Relaxed structures: P42/mnm NiF2(101) on Pnma GeSe(100)

2 cells of NiF2(101) on 3 of GeSe(100), with [010] along [001]; the film is strained by +2.5% and −1.0% in the plane and −0.3% along its normal. The learned potential PET-MAD placed the film on the substrate, for up to three pairs of terminations. DFT then relaxed up to 6 Å on each side of the interface, with the rest of the substrate held and the rest of the film rigid, and the same atoms of each slab alone.

The strained slab of P42/mnm NiF2(101) alone (64 F and 32 Ni atoms), relaxed in r2SCAN+rVV10:
96
Lattice="0 4.5711 0 -11.3563 0 0 0 0 33.6" pbc="T T F"
F -5.727 0.643 7.208
F -0.048 0.642 7.209
F -2.886 1.05 7.209
F -8.567 1.052 7.207
Ni -7.006 1.879 7.961
Ni -1.327 1.88 7.959
Ni -9.844 4.384 7.96
Ni -4.167 4.384 7.959
F -11.052 2.917 8.643
F -5.375 2.916 8.641
F -8.212 3.348 8.642
F -2.536 3.346 8.641
F -9.724 0.616 9.748
F -4.048 0.615 9.747
F -6.888 1.077 9.75
F -1.207 1.074 9.745
Ni -10.941 2.01 10.446
Ni -5.262 2.011 10.446
Ni -8.101 4.251 10.447
Ni -2.423 4.25 10.445
F -9.32 2.898 11.211
F -3.64 2.896 11.211
F -6.48 3.364 11.211
F -0.803 3.362 11.211
F -8.031 0.599 12.226
F -2.353 0.6 12.225
F -10.87 1.09 12.226
F -5.191 1.089 12.224
Ni -9.24 1.987 12.982
Ni -3.562 1.987 12.982
Ni -6.402 4.273 12.981
Ni -0.724 4.273 12.981
F -7.605 2.89 13.746
F -1.927 2.89 13.746
F -10.444 3.371 13.745
F -4.766 3.371 13.745
F -6.305 0.602 14.76
F -0.626 0.602 14.76
F -9.146 1.085 14.76
F -3.468 1.085 14.76
Ni -7.51 1.987 15.524
Ni -1.832 1.987 15.524
Ni -10.349 4.273 15.523
Ni -4.671 4.273 15.523
F -5.874 2.89 16.288
F -0.196 2.89 16.288
F -8.714 3.371 16.287
F -3.035 3.371 16.287
F -10.252 0.602 17.302
F -4.574 0.602 17.302
F -7.416 1.085 17.302
F -1.738 1.085 17.302
Ni -5.779 1.987 18.065
Ni -0.101 1.987 18.065
Ni -8.619 4.273 18.065
Ni -2.941 4.273 18.065
F -9.822 2.89 18.83
F -4.144 2.89 18.83
F -6.983 3.371 18.829
F -1.305 3.371 18.829
F -8.522 0.602 19.844
F -2.844 0.602 19.844
F -5.686 1.085 19.843
F -0.007 1.085 19.843
Ni -9.727 1.987 20.607
Ni -4.049 1.987 20.607
Ni -6.888 4.273 20.607
Ni -1.21 4.273 20.607
F -8.091 2.89 21.372
F -2.413 2.89 21.372
F -10.931 3.371 21.37
F -5.253 3.371 21.37
F -6.807 0.61 22.372
F -1.129 0.61 22.372
F -9.648 1.08 22.372
F -3.97 1.08 22.372
Ni -8.026 1.962 23.131
Ni -2.348 1.962 23.131
Ni -10.865 4.297 23.132
Ni -5.187 4.297 23.132
F -6.41 2.907 23.831
F -0.732 2.907 23.831
F -9.247 3.352 23.832
F -3.569 3.352 23.832
F -10.764 0.622 24.947
F -5.086 0.622 24.947
F -7.924 1.064 24.947
F -2.246 1.064 24.947
Ni -6.266 2.127 25.611
Ni -0.588 2.127 25.611
Ni -9.104 4.131 25.61
Ni -3.425 4.131 25.61
F -10.404 2.945 26.383
F -4.726 2.945 26.383
F -7.565 3.318 26.385
F -1.886 3.318 26.385
